Relaxed structures: Pm-3m MgAg(100) on Fm-3m ZrN(100)

1 cell of MgAg(100) on 1 of ZrN(100), with [001] along [011]; the film is strained by −1.4% and −1.4% in the plane and +2.3% along its normal. The learned potential PET-MAD placed the film on the substrate, for up to three pairs of terminations. DFT then relaxed up to 6 Å on each side of the interface, with the rest of the substrate held and the rest of the film rigid, and the same atoms of each slab alone.

The interface (4 Ag, 4 Mg, 6 N and 6 Zr atoms), relaxed in r2SCAN+rVV10:
20
Lattice="3.2387 0 0 0 3.2387 0 0 0 38.4" pbc="T T F"
N 0.004 0.001 6.627
Zr 1.621 1.62 6.83
N 1.621 1.619 8.982
Zr 3.238 3.237 9.014
N 0 0 11.291
Zr 1.619 1.619 11.291
Zr 0 0 13.581
N 1.619 1.619 13.581
N 0 0 15.882
Zr 1.619 1.619 15.852
Zr 0 0 18.092
N 1.619 1.619 18.153
Mg 1.619 1.62 20.337
Ag 0 0 21.839
Mg 1.619 1.62 23.555
Ag 3.238 0.001 25.197
Mg 1.619 1.62 26.878
Ag 3.236 0.001 28.531
Mg 1.617 1.619 30.228
Ag 3.236 0.001 31.828

The strained slab of Pm-3m MgAg(100) alone (4 Ag and 4 Mg atoms), relaxed in r2SCAN+rVV10:
8
Lattice="3.2387 0 0 0 3.2387 0 0 0 25.6" pbc="T T F"
Mg 1.619 1.619 7.055
Ag 3.238 0 8.608
Mg 1.618 1.619 10.293
Ag 3.237 0 11.949
Mg 1.617 1.62 13.63
Ag 3.235 0.001 15.284
Mg 1.616 1.619 16.981
Ag 3.234 0.001 18.581

The interface (4 Ag, 4 Mg, 6 N and 6 Zr atoms), relaxed in r2SCAN+rVV10:
20
Lattice="3.2387 0 0 0 3.2387 0 0 0 38.4" pbc="T T F"
N 0.004 0.001 6.525
Zr 1.621 1.62 6.729
N 1.621 1.619 8.88
Zr 3.238 3.237 8.913
N 0 0 11.19
Zr 1.619 1.619 11.19
Zr 0 0 13.48
N 1.619 1.619 13.48
Zr 1.621 1.621 15.739
N 0.002 0.001 15.849
N 1.622 1.622 17.97
Zr 0.003 0.003 18.104
Ag 1.627 1.628 20.349
Mg 0.008 0.008 21.933
Ag 1.628 1.628 23.635
Mg 0.009 0.009 25.293
Ag 1.628 1.629 26.974
Mg 0.009 0.009 28.613
Ag 1.628 1.63 30.311
Mg 0.008 0.009 31.897

The strained slab of Pm-3m MgAg(100) alone (4 Ag and 4 Mg atoms), relaxed in r2SCAN+rVV10:
8
Lattice="3.2387 0 0 0 3.2387 0 0 0 25.6" pbc="T T F"
Ag 1.629 1.634 7.024
Mg 0.011 0.012 8.627
Ag 1.629 1.632 10.322
Mg 0.011 0.012 11.972
Ag 1.631 1.631 13.653
Mg 0.012 0.011 15.293
Ag 1.631 1.632 16.991
Mg 0.011 0.011 18.576
